Relaxed point defects in AgMg2InSe4 (Pmn21)

Each is one defect in a periodic cell, named by the atoms that it adds and removes. Nearby atoms may have rearranged, and its site needn't be the most stable one. Unless it was free, the lattice is the bulk crystal's, which may come from another functional.

One Se vacancy (Ag6In6Mg12Se23, charge +2), relaxed in r2SCAN:
47
Lattice="0 7.2986 -6.9513 8.5811 0 -6.9513 -8.5811 -7.2986 -6.9513" pbc="T T T"
Se 0.039 -1.374 -18.294
Ag -0.498 0.887 -17.202
Se -2.124 -2.444 -14.859
Se 2.172 -2.365 -14.836
Se -4.32 1.324 -14.817
Se -0.021 1.226 -14.695
Se 4.317 1.323 -14.715
Se 6.43 4.83 -14.742
Se -0.069 -6.09 -14.599
Mg -2.217 -4.852 -14.001
In -0.008 -1.276 -13.981
Ag -4.306 -1.2 -14.027
Mg -2.182 2.42 -13.944
Mg 2.109 2.431 -13.937
Se -2.181 -4.851 -11.429
Se -0.08 -1.365 -11.371
Se 2.153 2.417 -11.364
Se -4.175 -1.22 -11.335
Se 6.464 2.447 -11.292
Se -2.113 2.54 -11.345
Se 4.304 -1.175 -11.184
Se 4.275 6.011 -11.24
In -4.19 -6.144 -10.464
Mg 6.445 4.869 -10.475
Mg -2.132 -2.534 -10.394
Mg -6.347 -2.267 -10.444
Ag 0.007 1.112 -10.397
In 4.314 1.336 -10.428
Mg 2.138 4.815 -10.405
Mg 2.075 -1.669 -10.173
In -3.674 0.964 -10.184
Mg -6.56 -4.866 -8.271
Se -2.13 -2.458 -7.838
Se 2.089 -2.441 -7.8
Se 4.205 1.342 -7.824
Se 2.11 4.788 -7.821
Se -0.004 1.187 -7.728
In 0.002 6.015 -6.991
In -0.037 -1.268 -6.863
Ag -4.24 -1.197 -6.862
Ag 4.282 -1.147 -6.933
Mg -2.097 2.439 -6.89
Mg 2.085 2.411 -6.842
Se -0.004 -1.34 -4.284
Se 2.204 2.484 -4.177
Mg -2.163 -2.368 -3.376
Ag -0.028 1.134 -3.351

One Se vacancy (Ag6In6Mg12Se23, charge -2), loosely relaxed in r2SCAN:
47
Lattice="0 7.2986 -6.9513 8.5811 0 -6.9513 -8.5811 -7.2986 -6.9513" pbc="T T T"
Se -0.021 -1.429 -18.189
Ag -1.042 0.994 -17.39
Se 4.198 1.326 -14.984
Se -2.166 -2.481 -14.785
Se -0.09 1.244 -14.824
Se 6.403 4.78 -14.802
Se 2.042 -2.543 -14.675
Mg 2.12 2.364 -13.969
In -0.058 -1.198 -13.903
Mg -2.239 2.407 -13.886
Mg -1.784 -4.831 -13.779
Ag -4.343 -1.114 -13.788
Se -0.133 -4.176 -11.685
Se 2.216 2.44 -11.35
Se -0.018 -0.703 -11.329
Se 6.425 2.319 -11.344
Se -2.336 2.477 -11.339
Se 4.125 -1.308 -11.217
Se 4.207 5.947 -11.194
Se -4.199 -1.332 -11.143
In -4.859 1.409 -10.897
Mg 1.732 -2.421 -10.621
Mg -1.858 -2.329 -10.589
Mg 6.339 4.757 -10.451
In -3.785 -6.076 -10.365
Mg -6.329 -2.534 -10.351
In 4.283 1.18 -10.369
Mg 2.097 4.823 -10.409
Ag -0.106 1.714 -10.194
Se -2.146 -2.48 -7.982
Se 2.052 -2.512 -8.019
Se -8.516 -6.276 -7.852
Se 2.108 4.757 -7.822
Se -4.476 -5.906 -7.661
Se 4.464 1.34 -7.739
Se 0.035 1.221 -7.605
In -0.038 -1.331 -7.012
Ag -4.326 -1.106 -6.979
Mg -2.27 2.329 -7.009
Ag 4.198 -1.221 -6.891
In -0.033 5.905 -6.905
Mg 2.253 2.375 -6.836
Mg -6.674 -4.934 -6.572
Se -0.065 -1.408 -4.394
Se 2.422 2.386 -4.303
Ag 0.188 1.17 -3.614
Mg -2.261 -2.472 -3.505

One Se vacancy (Ag6In6Mg12Se23, charge +1, atomic moments summing to 0.5 μB), relaxed in r2SCAN:
47
Lattice="0 7.2986 -6.9513 8.5811 0 -6.9513 -8.5811 -7.2986 -6.9513" pbc="T T T"
Se 0.032 -1.388 -18.299
Ag -0.449 0.9 -17.211
Se -2.122 -2.437 -14.856
Se 2.173 -2.386 -14.862
Se -4.271 1.31 -14.812
Se 4.288 1.318 -14.781
Se 6.44 4.82 -14.789
Se 0.002 1.221 -14.682
Se -0.04 -6.087 -14.556
Mg -2.189 -4.831 -13.958
In 0.013 -1.281 -13.975
Ag -4.293 -1.2 -13.898
Mg 2.173 2.388 -13.888
Mg -2.141 2.43 -13.849
Se -2.145 -4.776 -11.381
Se -0.014 -1.419 -11.365
Se -4.21 -1.14 -11.26
Se -2.125 2.421 -11.288
Se 2.152 2.415 -11.31
Se 6.455 2.428 -11.339
Se 4.33 -1.208 -11.203
Se 4.306 6.024 -11.243
In -4.131 -6.126 -10.454
Mg -6.317 -2.285 -10.487
In -4.438 1.396 -10.493
Mg 6.451 4.834 -10.472
Mg -2.171 -2.391 -10.37
Ag 0.012 1.053 -10.375
In 4.319 1.299 -10.432
Mg 2.158 4.828 -10.406
Mg 2.136 -1.861 -10.194
Mg -6.517 -4.889 -8.269
Se -2.105 -2.465 -7.809
Se 2.094 -2.463 -7.769
Se 4.248 1.344 -7.816
Se 2.132 4.798 -7.822
Se 0.021 1.199 -7.708
Mg -2.152 2.399 -6.972
In -0.002 5.99 -7.002
In -0.026 -1.251 -6.855
Ag -4.236 -1.157 -6.913
Ag 4.297 -1.164 -6.95
Mg 2.115 2.412 -6.849
Se 0.016 -1.316 -4.267
Se 2.222 2.449 -4.175
Mg -2.125 -2.479 -3.455
Ag -0.044 1.166 -3.305

One Mg vacancy (Ag6In6Mg11Se24, charge -2), relaxed in r2SCAN:
47
Lattice="0 7.2986 -6.9513 8.5811 0 -6.9513 -8.5811 -7.2986 -6.9513" pbc="T T T"
Se -0.009 -1.343 -18.247
Ag 0.097 1.24 -17.363
Se 2.072 -2.6 -14.782
Se -2.142 -2.448 -14.786
Se 4.299 1.317 -14.762
Se 6.485 4.834 -14.816
Se -0.015 1.228 -14.674
Se 0.111 -6.02 -14.61
In 0.075 -1.295 -13.974
Mg -2.057 -4.904 -13.942
Ag -4.262 -1.017 -13.925
Mg -2.222 2.372 -13.942
Mg 2.135 2.424 -13.936
Se 2.199 -4.867 -11.457
Se -2.165 -4.867 -11.344
Se 0.004 -1.337 -11.326
Se -2.193 2.438 -11.333
Se 6.412 2.444 -11.329
Se 2.167 2.469 -11.336
Se -4.298 -1.23 -11.215
Se 4.278 -1.231 -11.229
Se 4.295 6.089 -11.207
Mg 2.13 -2.542 -10.489
Mg -2.153 -2.446 -10.462
Mg -6.439 -2.441 -10.359
Ag -0.033 1.171 -10.417
In 4.281 1.242 -10.442
In -4.387 1.274 -10.445
Mg 2.155 4.89 -10.41
Mg 6.431 4.871 -10.408
In -4.274 -6.02 -10.323
Se -2.131 -2.458 -7.859
Se 2.129 -2.45 -7.877
Se -4.423 -5.838 -7.803
Se 4.297 1.347 -7.84
Se 2.115 4.863 -7.842
Se 0.02 1.218 -7.735
Ag -4.433 -1.254 -6.996
In -0.009 -1.279 -6.973
Mg -2.133 2.43 -6.961
In 0.001 6.151 -6.963
Ag 4.318 -1.179 -6.925
Mg 2.157 2.462 -6.932
Se -0.005 -1.322 -4.361
Se 2.176 2.438 -4.381
Mg -2.16 -2.451 -3.497
Ag -0.011 1.184 -3.305

One Mg vacancy (Ag6In6Mg11Se24, charge -1, atomic moments summing to 0.7 μB), relaxed in r2SCAN:
47
Lattice="0 7.2986 -6.9513 8.5811 0 -6.9513 -8.5811 -7.2986 -6.9513" pbc="T T T"
Se 0.002 -1.321 -18.246
Ag 0.085 1.256 -17.365
Se 2.163 -2.526 -14.796
Se -2.141 -2.434 -14.797
Se 4.287 1.311 -14.779
Se 6.484 4.834 -14.8
Se -0.01 1.193 -14.687
Se 0.076 -6.004 -14.646
Mg -2.094 -4.893 -13.924
In 0.056 -1.317 -13.938
Ag -4.273 -1.034 -13.914
Mg -2.214 2.365 -13.935
Mg 2.122 2.417 -13.915
Se 2.172 -4.86 -11.485
Se -2.171 -4.856 -11.333
Se 0.009 -1.341 -11.317
Se -2.198 2.435 -11.332
Se 6.413 2.441 -11.32
Se 2.165 2.459 -11.326
Se -4.302 -1.22 -11.219
Se 4.28 -1.237 -11.219
Se 4.297 6.085 -11.209
Mg 2.128 -2.541 -10.469
Mg -2.152 -2.436 -10.453
In -4.398 1.29 -10.468
Mg -6.44 -2.464 -10.421
Ag -0.035 1.173 -10.418
In 4.279 1.238 -10.43
Mg 2.158 4.881 -10.412
Mg 6.435 4.873 -10.428
In -4.272 -6.036 -10.34
Se -2.122 -2.467 -7.853
Se 2.128 -2.464 -7.867
Se -4.442 -5.846 -7.8
Se 4.289 1.338 -7.831
Se 2.117 4.878 -7.839
Se 0.016 1.208 -7.74
In 0.005 -1.278 -6.955
Ag -4.357 -1.204 -6.966
Mg -2.125 2.419 -6.951
In 0.002 6.154 -6.961
Ag 4.31 -1.188 -6.929
Mg 2.148 2.459 -6.948
Se 2.176 2.42 -4.388
Se -0.004 -1.329 -4.346
Mg -2.159 -2.454 -3.484
Ag -0.004 1.179 -3.343

One In vacancy (Ag6In5Mg12Se24, charge -3), relaxed in r2SCAN:
47
Lattice="0 7.2986 -6.9513 8.5811 0 -6.9513 -8.5811 -7.2986 -6.9513" pbc="T T T"
Se 0.002 -1.322 -18.243
Ag -0.018 1.251 -17.167
Se -1.946 -2.418 -14.79
Se 1.938 -2.402 -14.791
Se -4.286 1.292 -14.756
Se 4.275 1.336 -14.794
Se 6.49 4.854 -14.835
Se 0.011 -6.069 -14.685
Se 0.001 1.123 -14.589
Mg -2.139 -4.725 -13.964
Mg -2.029 2.382 -13.977
Mg 2.021 2.383 -13.982
Ag -4.118 -1.335 -13.946
Se 2.173 -4.855 -11.363
Se -2.182 -4.84 -11.351
Se -0.01 -1.381 -11.374
Se 6.388 2.466 -11.363
Se -2.177 2.461 -11.337
Se 2.154 2.468 -11.341
Se -4.285 -1.239 -11.233
Se 4.273 -1.222 -11.22
Se 4.306 6.084 -11.2
Mg 2.03 -2.407 -10.466
Ag -0.034 1.022 -10.453
In -4.31 1.241 -10.463
In 4.262 1.256 -10.454
In -4.266 -6.019 -10.394
Mg -2.058 -2.381 -10.435
Mg 2.155 4.873 -10.444
Mg -6.408 -2.416 -10.293
Mg 6.44 4.86 -10.291
Se 2.17 -2.448 -7.855
Se 2.111 4.86 -7.864
Se -2.176 -2.436 -7.822
Se 4.297 1.327 -7.838
Se 0.013 1.239 -7.734
Mg -6.396 -4.717 -7.032
Ag -4.484 -1.288 -7
In -0.001 -1.288 -7.049
Mg -2.159 2.431 -6.992
Mg 2.16 2.452 -6.957
Ag 4.323 -1.182 -6.904
In 0.014 6.077 -6.908
Se 0.005 -1.331 -4.402
Se 2.182 2.461 -4.382
Mg -2.161 -2.429 -3.524
Ag -0.019 1.187 -3.441

One In vacancy (Ag6In5Mg12Se24, charge -2, atomic moments summing to 0.7 μB), relaxed in r2SCAN:
47
Lattice="0 7.2986 -6.9513 8.5811 0 -6.9513 -8.5811 -7.2986 -6.9513" pbc="T T T"
Se 0.005 -1.315 -18.263
Ag -0.03 1.225 -17.224
Se -1.882 -2.388 -14.787
Se 1.984 -2.419 -14.815
Se -4.302 1.306 -14.753
Se 4.276 1.334 -14.782
Se 6.486 4.855 -14.827
Se -0.01 -6.074 -14.694
Se 0.022 1.161 -14.644
Mg -2.142 -4.728 -13.956
Mg 2.053 2.417 -13.955
Ag -4.091 -1.303 -13.928
Mg -2.053 2.348 -13.924
Se -0.023 -1.375 -11.439
Se 6.39 2.467 -11.354
Se -2.183 -4.835 -11.344
Se 2.164 -4.837 -11.333
Se -2.169 2.451 -11.316
Se 2.143 2.462 -11.332
Se -4.288 -1.231 -11.224
Se 4.262 -1.222 -11.221
Se 4.317 6.074 -11.19
Mg 2.015 -2.372 -10.459
In 4.26 1.261 -10.455
In -4.268 -6.029 -10.406
Mg -6.427 -2.425 -10.37
Mg -2.055 -2.376 -10.444
Ag -0.028 0.995 -10.44
In -4.311 1.253 -10.45
Mg 2.158 4.869 -10.442
Mg 6.46 4.858 -10.315
Se 2.146 -2.425 -7.851
Se 2.152 4.86 -7.853
Se -2.19 -2.479 -7.824
Se 4.303 1.339 -7.841
Se 0.001 1.227 -7.738
Mg -6.461 -4.775 -6.984
Ag -4.444 -1.261 -6.992
In -0.024 -1.282 -7.014
Mg -2.153 2.436 -6.981
Mg 2.151 2.435 -6.964
Ag 4.317 -1.174 -6.903
In 0.022 6.062 -6.934
Se -0.003 -1.337 -4.381
Se 2.181 2.448 -4.384
Mg -2.171 -2.429 -3.513
Ag -0.025 1.185 -3.455

One interstitial Se atom (Ag6In6Mg12Se25, charge -2), loosely relaxed in r2SCAN:
49
Lattice="0 7.2986 -6.9513 8.5811 0 -6.9513 -8.5811 -7.2986 -6.9513" pbc="T T T"
Se 0.008 -1.33 -18.306
Se 2.492 2.224 -18.081
Ag -0.06 1.256 -17.439
Se -2.165 -2.391 -14.907
Se 2.186 -2.41 -14.888
Se -0.001 -6.224 -14.85
Se 6.406 4.8 -14.818
Se -0.004 1.131 -14.748
Se 4.41 1.21 -14.714
Se -4.45 1.34 -14.615
Mg 2.163 2.359 -14.11
Mg -2.135 2.364 -13.991
Mg -1.967 -4.793 -13.803
Ag -4.284 -1.199 -13.841
In 0.017 -1.357 -13.721
Se -0.01 -3.697 -12.369
Se 2.28 2.509 -11.495
Se -2.093 2.499 -11.396
Se 6.369 2.495 -11.308
Se -2.529 -5.076 -11.217
Se -4.085 -1.41 -11.201
Se 4.195 -1.263 -11.208
Se 4.151 6.049 -11.237
Se 0.025 -0.693 -11.082
Mg -1.791 -2.582 -10.664
Mg 1.864 -2.521 -10.676
Mg -6.368 -2.404 -10.469
Mg 6.372 4.949 -10.481
In -3.995 1.046 -10.373
In 4.265 1.224 -10.442
Mg 2.082 4.807 -10.441
In -4.595 -6.129 -10.244
Ag 0.135 1.735 -10.171
Se -2.045 -2.54 -8.018
Se 2.126 -2.5 -8.025
Se 2.124 4.782 -7.868
Se 4.386 1.358 -7.837
Se 0.058 1.228 -7.595
In 0.026 -1.341 -7.063
Ag 4.202 -1.157 -6.954
In -0.019 5.978 -6.999
Ag -4.176 -1.353 -6.917
Mg -2.116 2.417 -6.906
Mg 2.24 2.395 -6.906
Mg -6.633 -4.794 -6.77
Se -0.056 -1.432 -4.443
Se 2.004 2.462 -4.358
Ag -0.128 1.054 -3.574
Mg -2.243 -2.445 -3.505

One interstitial Se atom (Ag6In6Mg12Se25, charge -1, atomic moments summing to 0.7 μB), relaxed in r2SCAN:
49
Lattice="0 7.2986 -6.9513 8.5811 0 -6.9513 -8.5811 -7.2986 -6.9513" pbc="T T T"
Se 0.011 -1.303 -18.283
Se 2.532 2.248 -18.095
Ag -0.019 1.355 -17.57
Se -2.155 -2.39 -14.883
Se 2.161 -2.413 -14.866
Se 0.001 1.21 -14.848
Se 6.427 4.807 -14.809
Se -0.003 -6.142 -14.745
Se 4.411 1.218 -14.719
Se -4.454 1.342 -14.65
Mg 2.175 2.375 -14.105
Mg -2.152 2.358 -14.014
In 0.008 -1.254 -13.9
Ag -4.307 -1.185 -13.855
Mg -2.022 -4.766 -13.782
Se -0.001 -3.612 -12.169
Se 2.276 2.457 -11.489
Se -2.105 2.434 -11.408
Se 0.007 -0.744 -11.255
Se 6.407 2.47 -11.312
Se -2.543 -5.09 -11.231
Se -4.134 -1.439 -11.213
Se 4.228 -1.27 -11.198
Se 4.167 5.997 -11.244
Mg -1.89 -2.596 -10.601
Mg 1.95 -2.489 -10.612
Mg -6.404 -2.447 -10.468
Mg 6.397 4.918 -10.482
In -4.004 0.993 -10.36
In 4.301 1.219 -10.439
Mg 2.089 4.773 -10.439
In -4.603 -6.195 -10.272
Ag 0.116 1.664 -10.226
Se -2.065 -2.524 -7.984
Se 2.121 -2.478 -7.993
Se 2.109 4.79 -7.865
Se 4.378 1.367 -7.839
Se 0.052 1.191 -7.654
In 0.016 -1.35 -7.009
Ag 4.232 -1.146 -6.961
In -0.014 6.008 -6.979
Ag -4.203 -1.323 -6.899
Mg -2.096 2.414 -6.916
Mg 2.215 2.387 -6.923
Mg -6.595 -4.763 -6.747
Se -0.054 -1.434 -4.398
Se 2.007 2.425 -4.365
Mg -2.228 -2.493 -3.493
Ag -0.106 1.052 -3.476

One interstitial Ag atom (Ag7In6Mg12Se24, charge +1), relaxed in r2SCAN:
49
Lattice="0 7.2986 -6.9513 8.5811 0 -6.9513 -8.5811 -7.2986 -6.9513" pbc="T T T"
Se -0.017 -1.37 -18.283
Ag -0.055 1.071 -17.382
Se -2.145 -2.473 -14.828
Se 2.134 -2.492 -14.841
Se -4.299 1.339 -14.806
Se 4.301 1.328 -14.797
Se 6.465 4.836 -14.833
Se -0.008 -6.084 -14.703
Se 0.011 1.182 -14.641
Mg -2.148 -4.889 -13.935
In 0 -1.349 -13.948
Ag -4.295 -1.172 -13.935
Mg -2.166 2.404 -13.895
Mg 2.177 2.408 -13.873
Se 6.432 2.465 -11.366
Se -2.188 -4.819 -11.338
Se 2.136 -4.807 -11.33
Se 0.004 -1.391 -11.329
Se -4.379 -1.163 -11.274
Se 4.398 -1.179 -11.292
Se 2.163 2.441 -11.319
Se -2.185 2.453 -11.34
Se 4.283 6.078 -11.25
In -4.318 -6.049 -10.453
Mg -6.451 -2.459 -10.464
Mg -2.276 -2.347 -10.542
Mg 2.288 -2.338 -10.544
Ag -0.031 1.133 -10.468
In 4.32 1.288 -10.46
Mg 6.405 4.86 -10.458
In -4.32 1.29 -10.439
Mg 2.161 4.866 -10.443
Ag 0.015 -3.734 -9.26
Se -2.067 -2.466 -7.915
Se 2.099 -2.469 -7.918
Se 4.284 1.317 -7.862
Se 2.115 4.856 -7.877
Se 0.013 1.245 -7.803
Mg -6.456 -4.897 -6.975
Ag -4.321 -1.179 -6.988
Mg -2.124 2.434 -6.984
Mg 2.153 2.447 -6.997
In -0.004 6.039 -6.985
In 0.019 -1.173 -6.93
Ag 4.339 -1.172 -6.946
Se 0.027 -1.312 -4.358
Se 2.167 2.445 -4.422
Mg -2.105 -2.436 -3.495
Ag -0.005 1.207 -3.455

One interstitial In atom (Ag6In7Mg12Se24, charge +3), relaxed in r2SCAN:
49
Lattice="0 7.2986 -6.9513 8.5811 0 -6.9513 -8.5811 -7.2986 -6.9513" pbc="T T T"
Se 0.054 -1.352 -18.211
Ag -0.193 1.104 -17.406
Se -2.114 -2.438 -14.768
Se 0.262 1.079 -14.801
Se -0.221 -6.21 -14.723
Se 2.159 -2.608 -14.739
Se 4.32 1.33 -14.724
Se 6.388 4.808 -14.702
Mg -1.813 2.228 -14.061
Mg -2.246 -4.863 -13.897
In 0.023 -1.339 -13.863
Ag -4.249 -1.13 -13.88
Mg 2.188 2.475 -13.834
Se 2.289 -4.751 -11.427
Se -2.291 2.55 -11.432
Se -2.176 -4.777 -11.313
Se -0.042 -1.276 -11.272
Se 2.141 2.534 -11.291
Se 6.402 2.475 -11.274
Se -4.285 -1.249 -11.206
Se 4.272 -1.227 -11.14
Se 4.322 6.12 -11.11
In -4.29 -5.995 -10.452
Mg -6.404 -2.481 -10.428
Mg -2.163 -2.408 -10.38
In 4.262 1.394 -10.379
Mg 6.464 4.896 -10.393
Mg 2.056 -2.337 -10.303
In -4.296 1.137 -10.333
Ag 0.17 1.135 -10.299
Mg 2.173 4.942 -10.341
Se -2.076 -2.541 -7.764
Se 2.107 -2.441 -7.785
Se 4.219 1.283 -7.806
Se 2.152 4.889 -7.778
Se -4.252 -5.844 -7.739
Se -0.022 1.223 -7.707
Mg -6.701 -5.13 -7.113
Ag -4.265 -1.099 -6.94
Mg -2.109 2.429 -6.868
Mg 2.125 2.455 -6.927
In -0.035 5.948 -6.905
In 0.034 -1.213 -6.845
Ag 4.261 -1.172 -6.796
In -4.285 -3.578 -5.895
Se 0.005 -1.335 -4.281
Se 2.139 2.424 -4.334
Ag -0.046 1.176 -3.467
Mg -2.098 -2.347 -3.315

One interstitial In atom (Ag6In7Mg12Se24, charge +1), relaxed in r2SCAN:
49
Lattice="0 7.2986 -6.9513 8.5811 0 -6.9513 -8.5811 -7.2986 -6.9513" pbc="T T T"
Se -0.018 -1.473 -18.329
Ag -0.055 0.926 -17.459
Se 6.453 4.855 -14.85
Se -2.147 -2.506 -14.804
Se 2.124 -2.486 -14.83
Se -4.275 1.323 -14.798
Se 4.296 1.384 -14.823
Se 0.008 -6.096 -14.697
Se 0.006 1.168 -14.663
Mg -2.149 -4.923 -13.95
Ag -4.302 -1.198 -13.96
In -0.016 -1.352 -13.914
Mg -2.182 2.448 -13.886
Mg 2.191 2.469 -13.884
Se -2.234 -4.838 -11.364
Se 2.194 -4.804 -11.373
Se 6.433 2.454 -11.369
Se -0.006 -1.384 -11.306
Se -4.407 -1.159 -11.292
Se 4.401 -1.165 -11.297
Se 2.164 2.432 -11.337
Se -2.146 2.451 -11.337
Se 4.306 6.059 -11.196
Mg -2.335 -2.334 -10.518
Mg 2.325 -2.308 -10.504
In -4.289 1.295 -10.461
In 4.319 1.294 -10.461
Mg 2.161 4.849 -10.462
In -4.332 -6.07 -10.441
Mg -6.448 -2.475 -10.442
Ag -0.005 1.132 -10.442
Mg 6.412 4.828 -10.42
In 0.009 -3.804 -9.363
Se 4.271 1.341 -7.872
Se 2.121 4.83 -7.898
Se -2.194 -2.372 -7.842
Se 2.214 -2.35 -7.833
Se 0.004 1.26 -7.789
Mg -6.43 -4.898 -7.005
Ag -4.402 -1.097 -6.984
Mg 2.145 2.44 -6.973
Mg -2.127 2.459 -6.985
In 0.007 6.016 -7.026
In 0.007 -1.169 -6.944
Ag 4.412 -1.093 -6.865
Se 0.033 -1.323 -4.37
Se 2.157 2.427 -4.399
Mg -2.102 -2.429 -3.509
Ag -0.024 1.179 -3.448

One interstitial In atom (Ag6In7Mg12Se24, charge +2, atomic moments summing to 0.7 μB), relaxed in r2SCAN:
49
Lattice="0 7.2986 -6.9513 8.5811 0 -6.9513 -8.5811 -7.2986 -6.9513" pbc="T T T"
Se -0.039 -1.378 -18.279
Ag -0.047 1.046 -17.454
Se -2.161 -2.483 -14.801
Se 2.149 -2.489 -14.82
Se -4.299 1.329 -14.802
Se 4.324 1.337 -14.795
Se 6.448 4.832 -14.825
Se -0.011 -6.097 -14.693
Se 0.015 1.191 -14.638
Mg -2.157 -4.915 -13.957
Ag -4.325 -1.189 -13.978
In -0.005 -1.379 -13.949
Mg -2.2 2.391 -13.859
Mg 2.221 2.396 -13.835
Se -2.242 -4.804 -11.348
Se 2.189 -4.755 -11.346
Se -0.003 -1.428 -11.297
Se -4.469 -1.115 -11.313
Se 4.493 -1.144 -11.328
Se -2.148 2.436 -11.322
Se 2.166 2.407 -11.304
Se 6.459 2.483 -11.347
Se 4.268 6.065 -11.237
Mg -2.402 -2.296 -10.603
Mg 2.4 -2.254 -10.596
In 4.356 1.308 -10.453
In -4.36 -6.07 -10.442
Mg -6.482 -2.462 -10.441
Ag -0.015 1.105 -10.439
In -4.294 1.307 -10.425
Mg 2.161 4.834 -10.432
Mg 6.388 4.866 -10.432
In 0.016 -3.757 -9.382
Se -2.072 -2.459 -7.935
Se 2.104 -2.459 -7.934
Se 4.27 1.303 -7.862
Se 2.094 4.835 -7.875
Se 0.013 1.253 -7.795
Mg -6.46 -4.91 -7.002
Ag -4.325 -1.157 -7.005
Mg -2.113 2.445 -6.957
Mg 2.155 2.442 -6.976
In -0.015 6.026 -6.988
Ag 4.361 -1.152 -6.911
In 0.018 -1.134 -6.896
Se 2.149 2.448 -4.405
Se 0.047 -1.323 -4.349
Mg -2.068 -2.452 -3.473
Ag -0.007 1.186 -3.442

Se in place of one Ag atom (Ag5In6Mg12Se25, charge +3), relaxed in r2SCAN:
48
Lattice="0 7.2986 -6.9513 8.5811 0 -6.9513 -8.5811 -7.2986 -6.9513" pbc="T T T"
Se -0.006 -1.294 -18.208
Se -0.047 1.19 -17.398
Se 0.005 1.184 -14.851
Se -2.187 -2.477 -14.767
Se 4.336 1.31 -14.75
Se 0.016 -6.069 -14.686
Se 2.205 -2.451 -14.74
Se -4.308 1.306 -14.731
Se 6.423 4.848 -14.744
Mg -2.159 -4.936 -14.018
In -0.002 -1.439 -13.951
Mg 2.26 2.524 -13.95
Ag -4.348 -1.192 -13.878
Mg -2.223 2.517 -13.932
Se -0.001 -1.276 -11.381
Se 2.151 2.419 -11.402
Se -2.174 2.483 -11.366
Se -2.215 -4.928 -11.285
Se 2.174 -4.904 -11.25
Se 6.449 2.464 -11.298
Se 4.229 6.054 -11.262
Se -4.25 -1.246 -11.238
Se 4.308 -1.243 -11.218
In 4.285 1.245 -10.476
Mg 2.103 4.816 -10.452
Mg -2.094 -2.359 -10.42
Mg 2.134 -2.306 -10.42
Ag -0.016 1.23 -10.417
Mg 6.293 4.838 -10.38
In -4.476 -6.164 -10.341
Mg -6.322 -2.423 -10.334
In -4.127 1.161 -10.349
Se -2.077 -2.434 -7.886
Se 2.097 -2.416 -7.882
Se 4.259 1.34 -7.869
Se 2.123 4.832 -7.856
Se 0.002 1.219 -7.774
In -0.002 6.038 -7.102
Mg -6.457 -4.885 -6.977
Ag 4.255 -1.141 -6.977
Mg 2.121 2.412 -6.989
Ag -4.181 -1.177 -6.886
In 0.01 -1.22 -6.913
Mg -2.089 2.427 -6.92
Se 2.181 2.527 -4.391
Se -0.011 -1.32 -4.326
Ag 0.038 1.184 -3.481
Mg -2.149 -2.41 -3.429

Se in place of one Ag atom (Ag5In6Mg12Se25, charge +1), relaxed in r2SCAN:
48
Lattice="0 7.2986 -6.9513 8.5811 0 -6.9513 -8.5811 -7.2986 -6.9513" pbc="T T T"
Se 0.007 -1.361 -18.241
Se -2.155 -2.509 -14.844
Se 2.156 -2.488 -14.848
Se 4.268 1.312 -14.774
Se 6.448 4.818 -14.794
Se 0.012 -6.167 -14.69
Se -4.284 1.293 -14.74
Se -0.014 1.271 -14.665
Mg -2.105 -4.945 -14
In -0.007 -1.371 -14.033
Ag -4.303 -1.238 -13.875
Mg -2.225 2.533 -13.874
Mg 2.209 2.535 -13.898
Se -0.01 -1.323 -11.427
Se 6.425 2.386 -11.358
Se -2.287 -4.807 -11.338
Se 2.245 -4.784 -11.346
Se 2.16 2.42 -11.346
Se -2.182 2.454 -11.313
Se -4.293 -1.251 -11.227
Se 4.298 -1.24 -11.221
Se 4.302 5.998 -11.218
Mg -6.455 -2.482 -10.487
In 4.294 1.235 -10.454
Mg 6.479 4.793 -10.49
In -4.361 -6.18 -10.373
Mg -2.126 -2.371 -10.425
Mg 2.128 -2.339 -10.435
Ag -0.01 1.146 -10.425
In -4.238 1.179 -10.395
Mg 2.142 4.822 -10.424
Se -0.028 -5.282 -10.122
Se -2.126 -2.406 -7.866
Se 2.124 -2.4 -7.877
Se 4.295 1.311 -7.851
Se 2.129 4.806 -7.856
Se 0.007 1.209 -7.773
Mg -6.482 -4.914 -7.036
Mg -2.132 2.404 -6.978
Mg 2.151 2.396 -6.974
Ag -4.303 -1.189 -6.905
In 0.005 -1.241 -6.932
Ag 4.314 -1.175 -6.918
In 0.005 5.942 -6.899
Se 2.2 2.391 -4.388
Se 0.007 -1.365 -4.346
Mg -2.15 -2.422 -3.452
Ag 0.002 1.155 -3.454

Se in place of one Ag atom (Ag5In6Mg12Se25, charge +2, atomic moments summing to 0.7 μB), relaxed in r2SCAN:
48
Lattice="0 7.2986 -6.9513 8.5811 0 -6.9513 -8.5811 -7.2986 -6.9513" pbc="T T T"
Se -0.015 -1.374 -18.271
Se -0.512 0.946 -17.215
Se -2.154 -2.453 -14.783
Se 2.169 -2.431 -14.777
Se -4.298 1.332 -14.763
Se 4.347 1.317 -14.776
Se 6.456 4.856 -14.78
Se 0.043 -6.048 -14.687
Se 0.007 1.209 -14.7
Mg -2.134 -4.908 -14.037
Mg 2.266 2.509 -13.96
In 0.001 -1.372 -13.902
Ag -4.322 -1.171 -13.879
Mg -2.199 2.49 -13.89
Se 2.159 2.425 -11.398
Se -2.286 -4.863 -11.33
Se 2.217 -4.882 -11.292
Se 0.042 -1.334 -11.328
Se -2.132 2.458 -11.333
Se 6.409 2.453 -11.322
Se 4.328 -1.251 -11.229
Se -4.233 -1.232 -11.234
Se 4.261 6.08 -11.248
In 4.277 1.224 -10.477
Mg 2.137 4.829 -10.467
In -4.479 -6.102 -10.381
Mg -6.333 -2.404 -10.375
Mg 2.194 -2.426 -10.437
Mg -2.093 -2.344 -10.388
In -4.212 1.226 -10.405
Ag 0.017 1.174 -10.418
Mg 6.336 4.834 -10.404
Se -2.075 -2.441 -7.852
Se 2.137 -2.41 -7.874
Se 4.276 1.344 -7.871
Se 2.143 4.848 -7.878
Se 0.02 1.224 -7.769
In 0.019 6.061 -7.096
Ag 4.299 -1.138 -6.958
Mg 2.139 2.432 -6.991
Mg -6.418 -4.847 -6.923
Ag -4.227 -1.175 -6.912
In 0.032 -1.227 -6.931
Mg -2.091 2.431 -6.948
Se 2.126 2.53 -4.404
Se 0.019 -1.31 -4.338
Mg -2.118 -2.421 -3.463
Ag -0.009 1.194 -3.459
